Relaxed surfaces of TaNi3 (I4/mmm)

Miller indices refer to the conventional cell with roughly a = 3.6 Å, c = 7.4 Å. A slab's termination, or an adsorbate's site, needn't be the most stable one. Unless it was free, the lattice is the bulk crystal's, which may come from another functional.

A (112) slab (21 Ni and 7 Ta atoms), relaxed in r2SCAN:
28
Lattice="4.4972 0 0 0 5.0893 0 0 0 27.4886" pbc="T T F"
Ni 0.015 2.545 7.438
Ta 0.003 0 7.53
Ni 2.269 1.321 7.502
Ni 2.269 3.769 7.502
Ni 3.051 0 9.53
Ta 3.078 2.545 9.511
Ni 0.797 1.266 9.568
Ni 0.797 3.824 9.568
Ni 3.862 1.276 11.648
Ni 1.619 2.545 11.646
Ni 3.862 3.813 11.648
Ta 1.615 0 11.659
Ni 0.178 0 13.744
Ni 2.426 1.274 13.744
Ta 0.178 2.545 13.744
Ni 2.426 3.816 13.744
Ta 3.238 0 15.83
Ni 0.991 1.276 15.841
Ni 3.234 2.545 15.843
Ni 0.991 3.813 15.841
Ni 4.055 1.266 17.921
Ni 4.055 3.824 17.921
Ni 1.801 0 17.959
Ta 1.775 2.545 17.978
Ta 0.352 0 19.959
Ni 2.584 1.321 19.987
Ni 2.584 3.769 19.987
Ni 0.34 2.545 20.051

A (001) slab (12 Ni and 4 Ta atoms), relaxed in r2SCAN with the first 8 atoms held:
16
Lattice="3.5987 0 0 0 3.5987 0 0 0 27.8781" pbc="T T F"
Ni 1.799 0 11.158
Ni 0 1.799 11.158
Ta 0 0 13.012
Ni 1.799 1.799 13.012
Ni 1.799 0 14.866
Ni 0 1.799 14.866
Ni 0 0 16.72
Ta 1.799 1.799 16.72
Ni 1.799 0 7.565
Ni 0 1.799 7.565
Ni 0 0 9.232
Ta 1.799 1.799 9.309
Ni 1.799 0 18.59
Ni 0 1.799 18.59
Ni 1.799 1.799 20.288
Ta 0 0 20.461

A (110) slab (36 Ni and 12 Ta atoms), relaxed in r2SCAN:
48
Lattice="5.0893 0 0 0 7.4161 0 0 0 30.1678" pbc="T T F"
Ni 1.272 1.854 7.674
Ni 3.817 1.854 7.674
Ni 0 3.71 8.688
Ni 2.545 7.414 8.688
Ta 2.545 3.716 8.821
Ta 0 7.408 8.821
Ni 1.272 5.562 9.933
Ni 3.817 5.562 9.933
Ni 1.272 1.854 10.061
Ni 3.817 1.854 10.061
Ta 0 3.729 11.219
Ta 2.545 7.395 11.219
Ni 2.545 3.714 11.28
Ni 0 7.41 11.28
Ni 1.272 1.854 12.549
Ni 3.817 1.854 12.549
Ni 1.272 5.562 12.536
Ni 3.817 5.562 12.536
Ta 0 0.001 13.831
Ni 2.545 0 13.796
Ni 0 3.708 13.796
Ta 2.545 3.707 13.831
Ni 1.272 1.854 15.086
Ni 3.817 1.854 15.086
Ni 1.272 5.562 15.082
Ni 3.817 5.562 15.082
Ta 0 3.709 16.337
Ta 2.545 7.415 16.337
Ni 0 0 16.372
Ni 2.545 3.708 16.372
Ni 1.272 1.854 17.632
Ni 3.817 1.854 17.632
Ni 1.272 5.562 17.619
Ni 3.817 5.562 17.619
Ta 0 0.021 18.949
Ni 2.545 0.006 18.888
Ni 0 3.702 18.888
Ta 2.545 3.687 18.949
Ni 1.272 5.562 20.107
Ni 3.817 5.562 20.107
Ni 1.272 1.854 20.235
Ni 3.817 1.854 20.235
Ta 2.545 0.008 21.347
Ta 0 3.7 21.347
Ni 0 0.002 21.48
Ni 2.545 3.706 21.48
Ni 1.272 5.562 22.494
Ni 3.817 5.562 22.494

A (111) slab (54 Ni and 18 Ta atoms), relaxed in r2SCAN:
72
Lattice="5.0893 0 0 0 15.681 0 0 0 25.731" pbc="T T F"
Ni 1.276 2.073 7.648
Ni 3.813 2.073 7.648
Ni 2.545 15.651 8.042
Ni 0 7.778 8.106
Ta 2.545 7.786 8.196
Ta 0 15.635 8.162
Ni 1.237 5.707 8.698
Ni 3.852 5.707 8.698
Ni 1.323 13.522 8.715
Ni 3.767 13.522 8.715
Ni 0 3.568 9.135
Ni 2.545 11.391 9.22
Ta 2.545 3.526 9.301
Ta 0 11.373 9.315
Ni 1.278 9.207 9.773
Ni 3.812 9.207 9.773
Ni 1.268 1.318 9.917
Ni 3.822 1.318 9.917
Ta 0 7.043 10.435
Ni 2.545 6.998 10.443
Ta 2.545 14.854 10.44
Ni 0 14.831 10.471
Ni 1.266 4.848 11.086
Ni 3.823 4.848 11.086
Ni 1.266 12.669 11.089
Ni 3.823 12.669 11.089
Ta 0 2.708 11.614
Ni 0 10.515 11.647
Ta 2.545 10.524 11.586
Ni 2.545 2.691 11.684
Ni 1.278 0.526 12.275
Ni 3.811 0.526 12.275
Ni 1.269 8.361 12.253
Ni 3.82 8.361 12.253
Ni 0 6.189 12.865
Ta 2.545 6.189 12.865
Ta 0 14.029 12.865
Ni 2.545 14.029 12.865
Ni 1.269 4.017 13.478
Ni 3.82 4.017 13.478
Ni 1.278 11.851 13.456
Ni 3.811 11.851 13.456
Ni 2.545 9.686 14.047
Ni 0 1.863 14.084
Ta 2.545 1.853 14.145
Ta 0 9.669 14.117
Ni 1.266 7.529 14.645
Ni 3.823 7.529 14.645
Ni 1.266 15.389 14.642
Ni 3.823 15.389 14.642
Ta 0 5.334 15.296
Ni 2.545 5.379 15.288
Ni 0 13.228 15.26
Ta 2.545 13.204 15.291
Ni 1.268 11.059 15.814
Ni 3.822 11.059 15.814
Ni 1.278 3.17 15.957
Ni 3.812 3.17 15.957
Ta 0 1.004 16.416
Ta 2.545 8.851 16.43
Ni 2.545 0.986 16.511
Ni 0 8.809 16.596
Ni 1.237 6.671 17.033
Ni 3.852 6.671 17.033
Ni 1.323 14.536 17.016
Ni 3.767 14.536 17.016
Ta 2.545 4.591 17.535
Ni 0 4.6 17.625
Ta 0 12.424 17.569
Ni 2.545 12.407 17.689
Ni 1.276 10.305 18.083
Ni 3.813 10.305 18.083
